Relaxed structures from a DFT study of Si on In's site at the I1 stacking fault on (0001) in InN (P63mc)

They can include metastable forms and reference structures, such as a clean host or a free molecule. Learned potentials proposed many of the starting structures, and made any amorphous part.

A guest at one site (In107N108Si, charge +1), relaxed in r2SCAN:
216
Lattice="10.6427 -6.1446 0 0 12.2892 0 -1.7738 1.0241 25.7689" pbc="T T T"
In 7.095 -0.001 0.003
In 8.869 3.072 -0.002
In 7.095 6.144 0.001
In 1.773 9.216 0.001
In 5.321 9.215 -0.002
N 8.866 -3.07 2.168
N 3.546 -0.004 2.17
N 7.095 -0.001 2.18
N 1.773 3.072 2.169
N 5.323 3.074 2.17
N 8.869 3.072 2.175
N -0.004 6.145 2.168
N 3.55 6.145 2.169
N 7.095 6.144 2.179
N 1.773 9.216 2.179
N 5.321 9.216 2.175
N 0 12.285 2.169
In -0.004 2.046 2.85
In 3.55 2.046 2.85
In 1.773 5.124 2.85
In 7.096 -4.095 2.865
In 1.773 -1.023 2.868
In 5.318 -1.025 2.866
In 8.871 -1.026 2.868
In 7.093 2.05 2.866
In 5.319 5.119 2.868
In 8.871 5.12 2.866
In -0.002 8.189 2.865
In 3.548 8.19 2.866
N 7.1 -4.092 5.045
N 5.314 -1.023 5.046
N -0.004 2.046 5.024
N 3.55 2.046 5.024
N 7.09 2.053 5.046
N 1.773 5.124 5.024
N 8.875 5.122 5.046
N -0.002 8.185 5.045
N 3.549 8.185 5.046
N 1.773 -1.018 5.05
N 8.874 -1.028 5.05
N 5.316 5.117 5.05
In 5.321 -3.073 5.728
In 8.879 -3.078 5.737
In 0.001 0.011 5.737
In 3.546 0.011 5.737
In 7.095 -0.001 5.719
In 1.773 3.072 5.682
In 5.31 3.067 5.737
In 8.869 3.072 5.728
In 0.009 6.137 5.737
In 3.537 6.137 5.737
In 7.095 6.144 5.72
In 1.773 9.216 5.72
N 1.773 3.072 7.842
N 5.321 -3.073 7.909
N 8.899 -3.084 7.927
N 0.005 0.031 7.927
N 3.542 0.031 7.927
N 7.095 -0.001 7.895
N 5.291 3.06 7.927
N 8.868 3.072 7.909
N 0.025 6.124 7.927
N 3.522 6.124 7.927
N 7.095 6.144 7.895
N 1.773 9.216 7.896
In 7.105 -4.096 8.582
In 5.315 -1.017 8.581
In 8.865 -1.023 8.577
In 7.085 2.049 8.581
In 0.05 2.077 8.619
In 3.497 2.076 8.619
In 1.773 5.062 8.619
In 5.324 5.122 8.577
In 8.874 5.128 8.581
In 0.004 8.183 8.582
In 3.543 8.183 8.581
In 1.773 11.261 8.577
N 8.866 -1.023 10.746
N 5.324 5.122 10.745
N 1.773 11.262 10.745
N 7.146 -4.08 10.755
N 5.281 -0.988 10.755
N 7.043 2.065 10.755
N 8.909 5.156 10.755
N 0.011 8.139 10.755
N 3.536 8.139 10.755
N 0.294 2.218 10.854
N 3.253 2.218 10.854
N 1.773 4.78 10.854
In 5.321 -3.073 11.43
In 8.936 -3.059 11.441
In 7.087 0.004 11.441
In 0.045 0.051 11.441
In 3.502 0.051 11.441
Si 1.773 3.072 11.447
In 5.253 3.086 11.441
In 8.868 3.072 11.43
In 0.022 6.079 11.441
In 3.525 6.079 11.441
In 7.103 6.149 11.441
In 1.773 9.207 11.441
N 1.773 3.072 13.253
N 5.321 -3.073 13.599
N 8.881 -3.082 13.6
N -0.003 0.016 13.6
N 3.549 0.016 13.6
N 7.103 -0.005 13.608
N 5.308 3.062 13.6
N 8.868 3.072 13.599
N 0.014 6.138 13.6
N 3.532 6.138 13.6
N 7.086 6.139 13.608
N 1.773 9.227 13.608
In 1.773 1.055 14.241
In 0.026 4.081 14.242
In 3.521 4.081 14.242
In 7.101 -2.055 14.303
In 3.549 -2.039 14.303
In 5.332 1.017 14.311
In 8.877 1.021 14.303
In 7.088 4.09 14.303
In 1.773 7.181 14.311
In 5.312 7.166 14.303
In 8.857 7.162 14.311
In -0.003 10.25 14.303
N 1.773 1.05 16.408
N 0.022 4.083 16.408
N 3.524 4.083 16.408
N 7.099 -2.051 16.466
N 3.547 -2.043 16.466
N 5.323 1.022 16.47
N 8.873 1.021 16.466
N 7.09 4.093 16.466
N 1.773 7.171 16.47
N 5.316 7.166 16.466
N 8.866 7.167 16.47
N -0.001 10.246 16.466
In 5.321 -3.073 17.167
In 8.881 -3.07 17.151
In 0.008 0.009 17.151
In 3.538 0.009 17.151
In 7.097 -0.002 17.168
In 1.773 3.072 17.178
In 5.308 3.075 17.151
In 8.868 3.072 17.167
In 0.003 6.132 17.151
In 3.543 6.132 17.151
In 7.092 6.143 17.168
In 1.773 9.22 17.168
N 5.321 -3.073 19.333
N 8.875 -3.069 19.32
N 0.006 0.004 19.32
N 3.541 0.004 19.319
N 7.094 0 19.334
N 1.773 3.072 19.335
N 5.314 3.075 19.319
N 8.868 3.072 19.333
N 0 6.137 19.32
N 3.547 6.137 19.32
N 7.095 6.144 19.334
N 1.774 9.216 19.334
In 8.871 -5.119 20.024
In 7.098 -2.051 20.029
In 3.547 -2.045 20.029
In 1.773 1.023 20.039
In 5.317 1.026 20.023
In 8.871 1.022 20.029
In -0.001 4.096 20.039
In 3.548 4.096 20.039
In 7.091 4.094 20.029
In 1.773 7.165 20.024
In 5.318 7.166 20.028
In -0.001 10.244 20.028
N 8.869 -5.121 22.196
N 7.095 -2.05 22.199
N 3.547 -2.047 22.199
N 1.774 1.023 22.206
N 5.319 1.024 22.195
N 8.87 1.023 22.199
N 0 4.096 22.206
N 3.547 4.096 22.206
N 7.093 4.095 22.199
N 1.773 7.168 22.196
N 5.319 7.168 22.198
N -0.001 10.242 22.198
In 8.867 -3.074 22.9
In 3.549 -0.001 22.901
In 7.094 0 22.893
In 1.774 3.072 22.903
In 5.322 3.07 22.901
In 8.869 3.073 22.897
In 0 6.146 22.9
In 3.547 6.146 22.9
In 7.094 6.144 22.895
In 1.773 9.217 22.895
In 5.32 9.216 22.897
In -0.002 12.288 22.9
N 8.867 -3.074 25.072
N 3.549 -0.001 25.074
N 7.093 0.001 25.067
N 1.774 3.071 25.075
N 5.322 3.07 25.074
N 8.869 3.073 25.07
N 0 6.146 25.072
N 3.548 6.145 25.071
N 7.093 6.144 25.069
N 1.773 9.218 25.069
N 5.32 9.215 25.07
N -0.001 12.287 25.071
In 7.092 -2.047 25.762
In 1.773 1.021 25.764
In 8.866 1.024 25.762
In -0.001 4.096 25.763
In 3.549 4.097 25.764
In 1.775 7.17 25.764
In 8.868 7.166 25.764

A guest at one site (In107N108Si, charge +1), relaxed in r2SCAN:
216
Lattice="10.6427 -6.1446 0 0 12.2892 0 -1.7738 1.0241 25.7689" pbc="T T T"
N 8.868 -3.072 2.161
N 0 0 2.163
N 3.547 0 2.165
N 7.096 0.001 2.165
N 1.773 3.072 2.163
N 5.323 3.073 2.166
N 8.869 3.071 2.161
N -0.001 6.144 2.162
N 3.548 6.144 2.161
N 7.095 6.145 2.162
N 1.774 9.215 2.166
N 5.321 9.216 2.165
In 7.095 -4.097 2.859
In 1.773 -1.025 2.856
In 5.322 -1.024 2.856
In 8.869 -1.024 2.859
In -0.001 2.049 2.856
In 3.548 2.049 2.856
In 7.097 2.049 2.86
In 1.774 5.121 2.854
In 5.322 5.122 2.859
In 8.869 5.12 2.854
In -0.001 8.191 2.859
In 3.548 8.191 2.86
N 7.094 -4.096 5.035
N 1.774 -1.025 5.031
N 5.32 -1.024 5.03
N 8.868 -1.023 5.035
N 0 2.048 5.03
N 3.548 2.048 5.031
N 7.098 2.049 5.037
N 1.774 5.118 5.028
N 5.323 5.122 5.035
N 8.871 5.121 5.028
N -0.001 8.19 5.035
N 3.549 8.19 5.037
In 5.32 -3.069 5.725
In 8.869 -3.073 5.721
In 0 0 5.719
In 3.547 0 5.72
In 7.091 -0.001 5.725
In 1.774 3.072 5.719
In 5.321 3.072 5.721
In 8.871 3.077 5.725
In 0.003 6.141 5.724
In 3.545 6.14 5.725
In 7.1 6.143 5.724
In 1.774 9.217 5.721
N 5.316 -3.062 7.905
N 8.87 -3.073 7.899
N 0.005 0.002 7.896
N 3.543 0.002 7.897
N 7.083 -0.001 7.905
N 1.774 3.066 7.896
N 5.321 3.071 7.899
N 8.875 3.083 7.905
N 0.007 6.134 7.904
N 3.541 6.133 7.905
N 7.108 6.143 7.904
N 1.774 9.217 7.899
In 7.09 -4.092 8.577
In 1.774 -1.024 8.584
In 5.305 -1.015 8.606
In 8.863 -1.022 8.577
In 0.001 2.047 8.584
In 3.547 2.048 8.584
In 7.1 2.052 8.577
In 1.774 5.101 8.607
In 5.328 5.122 8.577
In 8.886 5.13 8.606
In 0.002 8.186 8.577
In 3.546 8.186 8.577
N 7.079 -4.084 10.752
N 5.274 -0.997 10.802
N 8.85 -1.017 10.752
N -0.005 2.051 10.765
N 3.554 2.051 10.765
N 7.112 2.061 10.752
N 1.774 5.065 10.802
N 5.341 5.128 10.752
N 8.917 5.147 10.802
N 0.004 8.172 10.752
N 3.545 8.172 10.752
N 1.774 11.258 10.765
In 8.854 -3.064 11.428
In 7.08 0.014 11.443
In 5.337 3.081 11.428
In 8.89 3.077 11.444
In -0.005 6.124 11.444
In 3.553 6.124 11.444
In 7.11 6.159 11.444
In 1.774 9.198 11.428
In 5.301 9.222 11.443
In 0.05 0.028 11.493
In 3.498 0.028 11.493
In 1.774 3.014 11.493
N 8.86 -3.067 13.603
N 5.274 -3.038 13.625
N 7.042 0.024 13.625
N 5.33 3.077 13.603
N 8.916 3.106 13.625
N 0.006 6.086 13.625
N 3.542 6.086 13.625
N 7.149 6.168 13.625
N 1.774 9.206 13.603
N 0.293 0.169 13.738
N 3.254 0.169 13.738
N 1.774 2.733 13.738
In 8.937 -5.096 14.318
In 3.493 -2.003 14.318
In 7.08 -2.04 14.308
Si 1.774 1.024 14.331
In 5.254 1.049 14.318
In 8.869 1.024 14.306
In 0.012 4.025 14.318
In 3.535 4.025 14.318
In 7.11 4.105 14.308
In 1.774 7.151 14.308
In 5.321 7.168 14.306
In 0.055 10.287 14.318
N 1.774 1.024 16.135
N 8.882 -5.116 16.47
N 3.537 -2.04 16.47
N 7.091 -2.046 16.469
N 5.309 1.029 16.47
N 8.869 1.024 16.468
N 0.002 4.083 16.47
N 3.545 4.083 16.47
N 7.099 4.099 16.469
N 1.774 7.164 16.469
N 5.321 7.168 16.468
N 0.011 10.249 16.47
In 0.027 0.016 17.108
In 3.52 0.016 17.108
In 1.774 3.041 17.108
In 5.315 -3.069 17.163
In 8.86 -3.067 17.174
In 7.089 0.003 17.163
In 5.33 3.077 17.174
In 8.875 3.076 17.163
In 0 6.138 17.163
In 3.547 6.138 17.163
In 7.101 6.148 17.163
In 1.774 9.206 17.174
N 5.318 -3.07 19.327
N 8.867 -3.071 19.332
N 0.022 0.013 19.274
N 3.525 0.013 19.274
N 7.091 0.002 19.327
N 1.774 3.047 19.274
N 5.323 3.073 19.332
N 8.872 3.075 19.327
N 0.001 6.14 19.327
N 3.547 6.14 19.327
N 7.099 6.146 19.327
N 1.774 9.215 19.332
In 8.88 -5.124 20.013
In 3.545 -2.037 20.013
In 7.092 -2.047 20.031
In 1.774 1.024 20.042
In 5.31 1.021 20.013
In 8.869 1.024 20.027
In 0.009 4.088 20.013
In 3.539 4.088 20.013
In 7.097 4.098 20.031
In 1.774 7.166 20.031
In 5.321 7.169 20.027
In 0.003 10.253 20.013
N 8.875 -5.124 22.182
N 3.547 -2.041 22.182
N 7.095 -2.048 22.196
N 1.774 1.024 22.199
N 5.315 1.021 22.182
N 8.869 1.024 22.194
N 0.006 4.093 22.182
N 3.542 4.093 22.181
N 7.094 4.096 22.196
N 1.774 7.169 22.196
N 5.321 7.169 22.194
N 0 10.248 22.181
In 5.318 -3.071 22.89
In 8.872 -3.074 22.886
In 3.549 -0.001 22.901
In 7.092 0.002 22.89
In 1.774 3.074 22.9
In 5.318 3.07 22.886
In 8.872 3.074 22.89
In 0 6.142 22.89
In 3.548 6.141 22.89
In 7.098 6.146 22.89
In 1.774 9.221 22.886
In -0.001 12.288 22.9
N 5.32 -3.072 25.06
N 8.869 -3.073 25.057
N 0 -0.001 25.067
N 3.548 0 25.067
N 7.094 0.001 25.06
N 1.774 3.072 25.067
N 5.32 3.072 25.057
N 8.871 3.073 25.06
N 0 6.143 25.06
N 3.548 6.143 25.06
N 7.096 6.146 25.06
N 1.774 9.218 25.057
In 8.868 -5.119 25.76
In 7.095 -2.048 25.756
In 1.774 1.024 25.763
In 5.322 1.026 25.762
In 8.868 1.024 25.757
In -0.002 4.096 25.76
In 3.55 4.097 25.763
In 7.095 4.096 25.756
In 1.774 7.169 25.756
In 5.321 7.169 25.757
In 0.001 10.239 25.763
In 3.547 10.239 25.762

A guest at one site (In107N108Si, charge +1), relaxed in r2SCAN:
216
Lattice="10.6427 -6.1446 0 0 12.2892 0 -1.7738 1.0241 25.7689" pbc="T T T"
In 5.323 -3.07 0.003
In 8.871 -3.075 0.003
In 0.002 0.001 0.006
In 7.093 0.001 0.006
In 8.868 3.07 0.003
In 0.003 6.144 0.003
In 3.547 6.142 0.006
In 7.092 6.144 0.003
In 1.772 9.219 0.003
N 5.323 -3.065 2.183
N 8.874 -3.078 2.183
N 0.005 0.003 2.188
N 3.547 -0.003 2.162
N 7.09 0.003 2.189
N 1.771 3.074 2.161
N 5.324 3.074 2.162
N 8.864 3.067 2.183
N 0.007 6.143 2.183
N 3.548 6.138 2.188
N 7.088 6.143 2.183
N 1.772 9.224 2.183
In 3.548 2.048 2.823
In 7.095 -4.097 2.865
In 1.784 -1.017 2.875
In 5.311 -1.018 2.874
In 8.87 -1.025 2.856
In 0.011 2.053 2.874
In 7.084 2.053 2.874
In 1.775 5.108 2.874
In 5.321 5.108 2.875
In 8.868 5.12 2.856
In 0 8.193 2.865
In 3.548 8.194 2.856
N 7.095 -4.096 5.047
N 8.872 -1.026 5.032
N 3.548 2.048 4.984
N 8.867 5.119 5.032
N 0 8.193 5.047
N 3.548 8.195 5.032
N 1.799 -1.003 5.065
N 5.296 -1.003 5.065
N 0.031 2.059 5.065
N 7.065 2.06 5.065
N 1.779 5.088 5.065
N 5.316 5.088 5.065
In 5.318 -3.063 5.719
In 8.879 -3.074 5.72
In 7.1 -0.003 5.71
In 8.859 3.071 5.719
In 0.007 6.136 5.72
In 7.089 6.136 5.72
In 3.548 6.15 5.71
In 1.778 9.226 5.72
In -0.005 12.286 5.71
In 3.548 0.057 5.758
In 1.823 3.044 5.758
In 5.272 3.044 5.758
N 8.923 -3.092 7.894
N 5.312 -3.016 7.894
N 7.105 -0.006 7.877
N 8.815 3.053 7.894
N 0.044 6.108 7.894
N 7.052 6.108 7.894
N 3.548 6.156 7.877
N 1.784 9.273 7.894
N -0.01 12.283 7.877
N 3.548 0.339 7.995
N 2.068 2.903 7.995
N 5.028 2.903 7.995
In 7.095 -4.096 8.564
In 1.787 -0.955 8.576
In 5.309 -0.955 8.576
In 8.882 -1.032 8.578
In 0.067 2.025 8.576
Si 3.548 2.048 8.588
In 7.029 2.025 8.576
In 1.827 5.075 8.576
In 5.268 5.075 8.576
In 8.856 5.113 8.578
In 0 8.193 8.564
In 3.548 8.208 8.578
N 3.548 2.048 10.393
N 7.095 -4.096 10.727
N 1.775 -1.01 10.729
N 5.321 -1.01 10.729
N 8.874 -1.027 10.739
N 0.013 2.042 10.729
N 7.082 2.042 10.729
N 1.786 5.112 10.729
N 5.31 5.112 10.729
N 8.864 5.117 10.739
N 0 8.193 10.727
N 3.548 8.199 10.739
In 5.324 -3.063 11.428
In 8.875 -3.079 11.428
In 3.548 0.03 11.367
In 7.104 -0.005 11.442
In 1.8 3.057 11.367
In 5.295 3.057 11.367
In 8.863 3.065 11.428
In 0.009 6.142 11.428
In 7.086 6.142 11.428
In 3.548 6.154 11.442
In 1.771 9.226 11.428
In -0.008 12.284 11.442
N 3.548 0.029 13.539
N 1.799 3.058 13.539
N 5.296 3.058 13.539
N 5.324 -3.063 13.598
N 8.876 -3.079 13.598
N 7.099 -0.003 13.606
N 8.862 3.065 13.598
N 0.01 6.142 13.598
N 3.548 6.149 13.606
N 7.086 6.142 13.598
N 1.772 9.226 13.598
N -0.004 12.287 13.606
In 7.104 -2.051 14.308
In 3.548 -2.027 14.282
In 1.773 1.024 14.293
In 5.322 1.024 14.293
In 8.876 1.018 14.309
In 0.019 4.085 14.282
In 3.548 4.097 14.293
In 7.076 4.085 14.282
In 1.775 7.177 14.309
In 5.32 7.178 14.309
In 8.862 7.163 14.309
In -0.009 10.238 14.308
N 3.548 -2.039 16.452
N 7.098 -2.049 16.473
N 1.775 1.025 16.459
N 5.319 1.025 16.459
N 8.871 1.022 16.473
N 0.008 4.091 16.453
N 3.547 4.094 16.459
N 7.086 4.091 16.452
N 1.775 7.171 16.474
N 5.32 7.172 16.473
N 8.867 7.166 16.474
N -0.004 10.24 16.473
In 5.318 -3.067 17.167
In 8.874 -3.073 17.166
In 0.001 0 17.168
In 3.548 0.003 17.17
In 7.094 0 17.167
In 1.776 3.07 17.17
In 5.319 3.07 17.17
In 8.863 3.072 17.167
In 0.003 6.14 17.166
In 3.548 6.143 17.168
In 7.092 6.139 17.166
In 1.777 9.222 17.166
N 5.32 -3.071 19.337
N 8.87 -3.072 19.337
N 0.001 0 19.338
N 3.548 0 19.339
N 7.094 0 19.337
N 1.775 3.072 19.339
N 5.321 3.072 19.339
N 8.867 3.073 19.337
N 0 6.143 19.337
N 3.548 6.143 19.338
N 7.094 6.142 19.336
N 1.775 9.219 19.336
In 3.547 -2.048 20.039
In 7.095 -2.048 20.034
In 1.774 1.023 20.038
In 5.322 1.023 20.038
In 8.868 1.024 20.034
In 0 4.096 20.038
In 3.548 4.097 20.038
In 7.095 4.096 20.039
In 1.774 7.17 20.032
In 5.322 7.169 20.034
In 8.868 7.168 20.032
In 0 10.24 20.034
N 7.094 -2.047 22.208
N 1.774 1.023 22.21
N 5.323 1.023 22.209
N 8.867 1.024 22.208
N -0.001 4.096 22.21
N 3.548 4.097 22.21
N 7.096 4.097 22.212
N 1.774 7.171 22.206
N 5.323 7.169 22.208
N 8.867 7.167 22.206
N 0 10.239 22.208
N 3.547 10.24 22.212
In 5.322 -3.073 22.905
In 8.867 -3.074 22.9
In 3.549 -0.001 22.902
In 7.096 -0.001 22.907
In 1.774 3.072 22.901
In 5.323 3.071 22.902
In 8.869 3.072 22.905
In 0.001 6.147 22.9
In 3.547 6.147 22.9
In 7.095 6.145 22.907
In 1.773 9.216 22.907
In -0.003 12.288 22.9
N 5.322 -3.072 25.082
N 8.867 -3.075 25.075
N 3.551 -0.001 25.077
N 7.095 0 25.086
N 1.774 3.072 25.076
N 5.323 3.07 25.077
N 8.869 3.072 25.082
N 0.001 6.148 25.075
N 3.546 6.148 25.075
N 7.095 6.145 25.086
N 1.774 9.217 25.086
N -0.003 12.288 25.075
In 1.773 1.02 25.757
In -0.003 4.098 25.756
In 3.55 4.098 25.757

A guest at one site (In107N108Si, charge +1), relaxed in r2SCAN:
216
Lattice="10.6427 -6.1446 0 0 12.2892 0 -1.7738 1.0241 25.7689" pbc="T T T"
N 7.094 0.001 2.149
N 5.322 -3.071 2.153
N 8.87 -3.074 2.153
N 0.001 0 2.15
N 3.548 0 2.161
N 1.775 3.072 2.159
N 5.322 3.072 2.161
N 8.868 3.071 2.153
N 0.002 6.144 2.153
N 3.549 6.144 2.15
N 7.094 6.144 2.152
N 1.774 9.218 2.152
In 7.095 -4.097 2.85
In 8.869 -1.024 2.848
In 8.869 5.12 2.849
In 0.001 8.193 2.85
In 3.548 8.193 2.849
In 5.324 -1.025 2.855
In 0 2.047 2.853
In 3.548 2.048 2.857
In 7.097 2.046 2.855
In 1.775 5.122 2.853
In 5.322 5.122 2.854
In 1.773 11.264 2.854
N 7.095 -4.097 5.024
N 5.324 -1.025 5.027
N 8.868 -1.023 5.021
N 0 2.047 5.025
N 3.549 2.048 5.028
N 7.098 2.047 5.027
N 1.775 5.121 5.025
N 5.324 5.122 5.026
N 8.869 5.119 5.023
N 0.001 8.194 5.024
N 3.549 8.194 5.023
N 1.774 11.263 5.026
In 5.322 -3.074 5.722
In 8.868 -3.072 5.715
In 3.548 -0.002 5.717
In 7.096 0 5.724
In 1.774 3.072 5.719
In 5.324 3.073 5.717
In 8.87 3.072 5.722
In -0.001 6.145 5.715
In 3.549 6.146 5.717
In 7.098 6.145 5.722
In 1.775 9.215 5.722
In 0 12.287 5.717
N 5.322 -3.073 7.899
N 8.868 -3.071 7.889
N 3.547 -0.003 7.891
N 7.093 0.001 7.901
N 1.774 3.072 7.895
N 5.323 3.073 7.891
N 8.87 3.072 7.899
N -0.002 6.144 7.889
N 3.55 6.145 7.891
N 7.098 6.145 7.9
N 1.774 9.213 7.9
N 0.001 12.286 7.891
In 7.098 -4.094 8.589
In 1.774 -1.025 8.583
In 5.318 -1.024 8.589
In 8.87 -1.025 8.583
In -0.003 2.046 8.576
In 3.551 2.046 8.576
In 7.093 2.051 8.589
In 1.774 5.124 8.576
In 5.322 5.12 8.583
In 8.873 5.12 8.589
In -0.001 8.188 8.589
In 3.55 8.189 8.589
N 7.103 -4.089 10.769
N 5.312 -1.022 10.769
N 8.869 -1.025 10.761
N -0.004 2.045 10.752
N 3.553 2.045 10.752
N 7.088 2.055 10.769
N 1.774 5.125 10.752
N 5.322 5.12 10.761
N 8.88 5.122 10.769
N -0.002 8.182 10.769
N 3.551 8.182 10.769
N 1.774 11.264 10.761
In 7.093 0.001 11.443
In 1.774 3.072 11.412
In 7.098 6.145 11.443
In 1.774 9.213 11.443
In 5.322 -3.073 11.454
In 8.879 -3.067 11.461
In 0.01 0.005 11.461
In 3.538 0.005 11.461
In 5.312 3.077 11.461
In 8.869 3.072 11.454
In 0 6.132 11.461
In 3.548 6.132 11.461
N 5.322 -3.073 13.641
N 7.098 -0.002 13.625
N 1.774 3.072 13.579
N 8.869 3.072 13.641
N 7.093 6.143 13.626
N 1.774 9.219 13.626
N 8.899 -3.062 13.658
N 0.024 0.02 13.658
N 3.524 0.02 13.658
N 5.292 3.082 13.658
N 0.006 6.113 13.658
N 3.542 6.113 13.658
In 7.106 -2.051 14.32
In 3.544 -2.039 14.32
In 5.327 1.02 14.312
In 8.876 1.015 14.32
In 7.085 4.094 14.32
In 1.774 7.174 14.312
In 5.315 7.16 14.32
In 8.864 7.165 14.312
In 0.004 10.251 14.32
In 1.774 1.08 14.358
In 0.049 4.067 14.358
In 3.499 4.067 14.358
N 7.149 -2.068 16.494
N 3.538 -1.993 16.494
N 5.331 1.018 16.478
N 8.913 0.987 16.494
N 7.042 4.076 16.494
N 5.278 7.132 16.494
N 1.774 7.179 16.479
N 8.86 7.163 16.479
N 0.01 10.297 16.494
N 1.774 1.363 16.595
N 0.294 3.926 16.595
N 3.254 3.926 16.595
In 5.322 -3.073 17.165
In 8.936 -3.095 17.177
In 7.108 -0.008 17.176
In 0.014 0.069 17.177
In 3.533 0.069 17.177
In 5.254 3.05 17.177
Si 1.774 3.072 17.188
In 8.869 3.072 17.165
In 0.053 6.097 17.177
In 3.495 6.097 17.177
In 7.082 6.137 17.176
In 1.774 9.231 17.176
N 1.774 3.072 18.992
N 5.321 -3.073 19.328
N 8.882 -3.077 19.329
N 0.003 0.013 19.329
N 3.545 0.013 19.329
N 7.099 -0.003 19.336
N 5.308 3.068 19.329
N 8.869 3.072 19.328
N 0.01 6.135 19.33
N 3.537 6.135 19.329
N 7.091 6.142 19.336
N 1.774 9.221 19.336
In 7.101 -2.053 20.025
In 3.548 -2.041 20.025
In 5.329 1.019 20.035
In 8.876 1.021 20.025
In 1.774 1.055 19.968
In 0.027 4.08 19.969
In 3.52 4.08 19.968
In 7.089 4.092 20.025
In 1.774 7.177 20.035
In 5.314 7.165 20.025
In 8.862 7.164 20.035
In -0.001 10.248 20.025
N 1.774 1.05 22.135
N 0.022 4.083 22.135
N 3.525 4.083 22.135
N 7.099 -2.051 22.189
N 3.547 -2.043 22.189
N 5.323 1.023 22.193
N 8.873 1.021 22.189
N 7.091 4.094 22.189
N 1.774 7.17 22.193
N 5.317 7.166 22.189
N 8.868 7.168 22.193
N 0 10.246 22.189
In 5.321 -3.072 22.889
In 8.881 -3.069 22.875
In 0.009 0.009 22.875
In 3.539 0.008 22.875
In 7.097 -0.001 22.891
In 1.774 3.072 22.904
In 5.31 3.076 22.875
In 8.869 3.072 22.889
In 0.003 6.133 22.875
In 3.545 6.133 22.875
In 7.093 6.143 22.891
In 1.774 9.219 22.891
N 8.875 -3.069 25.044
N 0.006 0.004 25.043
N 3.542 0.004 25.043
N 5.315 3.076 25.043
N 0.001 6.138 25.044
N 3.548 6.138 25.044
N 5.322 -3.072 25.056
N 7.095 0 25.057
N 1.774 3.072 25.061
N 8.869 3.072 25.056
N 7.096 6.145 25.057
N 1.774 9.216 25.057
In -1.77 1.026 25.748
In 5.318 1.026 25.747
In 1.774 7.165 25.748
In 3.548 -2.045 25.751
In 7.098 -2.05 25.752
In 1.774 1.023 25.763
In -0.001 4.097 25.762
In 3.549 4.097 25.763
In 7.092 4.095 25.751
In -1.771 7.167 25.752
In 5.319 7.167 25.751
In 0 10.244 25.751
